Relaxed structures: P21/c HfO2(111) on I-42m Ag2ZnSnS4(110)

1 cell of HfO2(111) on 1 of Ag2ZnSnS4(110), with [01-1] along [1-11]; the film is strained by −0.9% and −3.0% in the plane and +1.7% along its normal. The learned potential PET-MAD placed the film on the substrate, for up to three pairs of terminations. DFT then relaxed up to 6 Å on each side of the interface, with the rest of the substrate held and the rest of the film rigid, and the same atoms of each slab alone.

The interface (12 Ag, 28 Hf, 56 O, 24 S, 6 Sn and 6 Zn atoms), relaxed in r2SCAN+rVV10:
132
Lattice="7.1953 0 0 -3.0662 6.5093 0 0 0 57.6" pbc="T T F"
S -2.106 5.607 7.247
Ag 0.046 5.733 8.107
S -0.128 2.399 9.098
Sn -2.944 6.487 9.237
S 1.974 5.526 9.428
Zn 1.781 3.29 9.867
Ag -1.337 3.268 11.125
S 3.323 2.481 11.317
Ag 0.463 6.434 11.295
S -1.947 5.736 11.353
Zn 0 0 13.244
S -0.175 2.336 13.244
Sn 2.065 3.255 13.244
S 1.942 5.672 13.244
S -1.885 5.76 15.122
Ag 3.598 0 15.171
S 3.246 2.505 15.219
Ag -1.533 3.255 15.171
Sn 0 0 17.098
S -0.123 2.417 17.098
Zn 2.065 3.255 17.098
S 1.89 5.59 17.098
Ag 3.598 0 19.025
S 3.246 2.505 18.976
Ag -1.533 3.255 19.025
S -1.885 5.76 19.073
Zn 0 0 20.952
S -0.175 2.336 20.952
Sn 2.065 3.255 20.952
S 1.942 5.672 20.952
S -1.885 5.76 22.831
Ag 3.598 0 22.879
S 3.246 2.505 22.927
Ag -1.533 3.255 22.879
Sn 0 0 24.806
S -0.123 2.417 24.806
Zn 2.064 3.255 24.806
S 1.89 5.59 24.806
S 3.448 2.438 26.385
S -1.92 5.703 26.849
Ag 0.535 6.399 26.934
Ag -1.236 3.015 26.961
Sn 2.623 3.443 28.407
Zn 0.179 0.065 28.872
S 2.071 5.78 28.888
S 0.562 2.364 28.953
Ag -0.649 4.755 29.076
S 4.572 2.971 29.59
O -2.374 5.993 30.713
O 6.112 1.509 31.24
O 0.085 4.523 31.299
O 2.378 1.758 31.524
Hf 0.477 2.659 31.904
Hf -0.755 6.242 31.972
Hf 4.34 2.348 32.101
Hf 3.217 6.137 32.093
O 4.316 0.226 32.504
O 3.587 4.204 32.611
O 0.623 0.59 33.039
O -1.222 2.898 33.251
O 1.193 3.424 33.668
O -0.622 5.652 33.964
O 3.553 2.046 34.135
O 2.893 5.98 34.321
Hf 2.854 3.863 34.711
Hf 4.071 0.222 34.822
Hf -0.463 3.654 34.951
Hf 0.74 0.009 35.065
O 4.819 4.409 35.418
O 0.066 1.83 35.638
O 1.166 4.764 35.832
O 2.401 0.396 36.147
O 4.775 1.113 36.504
O 2.951 3.261 36.803
O 4.024 6.187 37.009
O -0.724 3.615 37.212
Hf 6.429 1.503 37.61
Hf 4.564 4.359 37.678
Hf 3.115 1.3 37.822
Hf 1.249 4.155 37.892
O 1.206 2.041 38.287
O 0.585 5.98 38.488
O 4.726 2.399 38.699
O 2.903 4.545 38.997
O -1.914 5.264 39.363
O 6.524 0.902 39.662
O 0.401 3.828 39.868
O 2.849 1.256 40.071
Hf 0.941 2 40.538
Hf -0.26 5.653 40.469
Hf 3.621 5.45 40.681
Hf 4.822 1.796 40.751
O 1.712 6.192 41.146
O 4.157 3.621 41.347
O 1.104 0.04 41.558
O -0.72 2.186 41.856
O 1.659 2.905 42.222
O -0.164 5.052 42.521
O 3.974 1.469 42.728
O 3.355 5.407 42.93
Hf 3.313 3.294 43.328
Hf 1.448 6.151 43.397
Hf -0.001 3.092 43.54
Hf -1.867 5.946 43.61
O 5.285 3.833 44.005
O 0.535 1.262 44.206
O 1.611 4.191 44.417
O -0.213 6.337 44.715
O 5.223 0.527 45.094
O 3.407 2.683 45.391
O 4.521 5.621 45.581
O -0.26 3.032 45.801
Hf -0.311 0.922 46.165
Hf 5.031 3.786 46.256
Hf 3.557 0.741 46.413
Hf 1.713 3.571 46.508
O 1.649 1.483 46.875
O 0.949 5.389 47.082
O 5.183 1.798 47.293
O 3.375 4.079 47.512
O -1.416 4.48 48.001
O 7.001 0.279 48.174
O 1.084 3.287 48.608
O 3.282 0.696 48.688
Hf 0.243 5.128 49.033
Hf 1.275 1.294 49.115
Hf 5.304 1.291 49.348
Hf 4.083 4.766 49.297
O 2.151 5.721 49.825
O 4.325 2.945 49.997
O -1.488 5.85 50.076
O -0.232 1.685 50.339

The strained slab of P21/c HfO2(111) alone (28 Hf and 56 O atoms), relaxed in r2SCAN+rVV10:
84
Lattice="7.1953 0 0 -3.0662 6.5093 0 0 0 33.6" pbc="T T F"
O -2.401 5.784 7.08
O 6.05 1.621 7.348
O 0.243 4.523 7.435
O 2.405 1.753 7.599
Hf 0.481 2.704 8.124
Hf -0.744 6.181 8.069
Hf 3.286 6.177 8.299
Hf 4.316 2.34 8.386
O 4.343 0.263 8.735
O 3.488 4.183 8.817
O 0.632 0.675 9.239
O -1.218 2.968 9.426
O 1.188 3.396 9.904
O -0.627 5.665 10.12
O 3.6 2.077 10.336
O 2.912 5.99 10.537
Hf 2.848 3.898 10.912
Hf 4.071 0.218 11.002
Hf 0.746 0.036 11.247
Hf -0.468 3.678 11.162
O 4.821 4.431 11.614
O 0.047 1.845 11.833
O 1.157 4.789 12.025
O 2.404 0.423 12.322
O 4.772 1.129 12.697
O 2.949 3.276 12.996
O 4.021 6.202 13.202
O -0.727 3.631 13.405
Hf 6.426 1.518 13.803
Hf 4.561 4.375 13.872
Hf 3.112 1.315 14.015
Hf 1.246 4.17 14.085
O 1.203 2.057 14.48
O 0.582 5.995 14.681
O 4.724 2.415 14.892
O 2.9 4.561 15.19
O -1.917 5.279 15.556
O 6.521 0.917 15.855
O 0.399 3.844 16.062
O 2.846 1.272 16.264
Hf 0.939 2.016 16.731
Hf -0.263 5.669 16.662
Hf 4.819 1.811 16.944
Hf 3.619 5.466 16.874
O 1.71 6.207 17.339
O 4.155 3.636 17.54
O 1.101 0.056 17.751
O -0.722 2.202 18.049
O 1.656 2.921 18.415
O -0.167 5.068 18.714
O 3.971 1.485 18.921
O 3.352 5.422 19.123
Hf 3.31 3.31 19.521
Hf 1.445 6.166 19.59
Hf -0.004 3.107 19.734
Hf -1.87 5.962 19.803
O 5.282 3.848 20.198
O 0.532 1.278 20.399
O 1.608 4.206 20.61
O -0.216 6.352 20.908
O 5.22 0.543 21.288
O 3.404 2.698 21.584
O 4.518 5.636 21.774
O -0.263 3.047 21.994
Hf -0.314 0.937 22.358
Hf 5.028 3.802 22.449
Hf 3.554 0.756 22.606
Hf 1.71 3.586 22.701
O 1.647 1.498 23.068
O 0.946 5.405 23.275
O 5.181 1.813 23.486
O 3.372 4.095 23.705
O -1.418 4.496 24.194
O 6.998 0.295 24.367
O 1.081 3.302 24.801
O 3.279 0.712 24.881
Hf 0.24 5.144 25.226
Hf 1.272 1.31 25.308
Hf 5.301 1.306 25.541
Hf 4.08 4.781 25.491
O 2.149 5.736 26.019
O 4.322 2.96 26.19
O -1.491 5.865 26.269
O -0.234 1.701 26.532
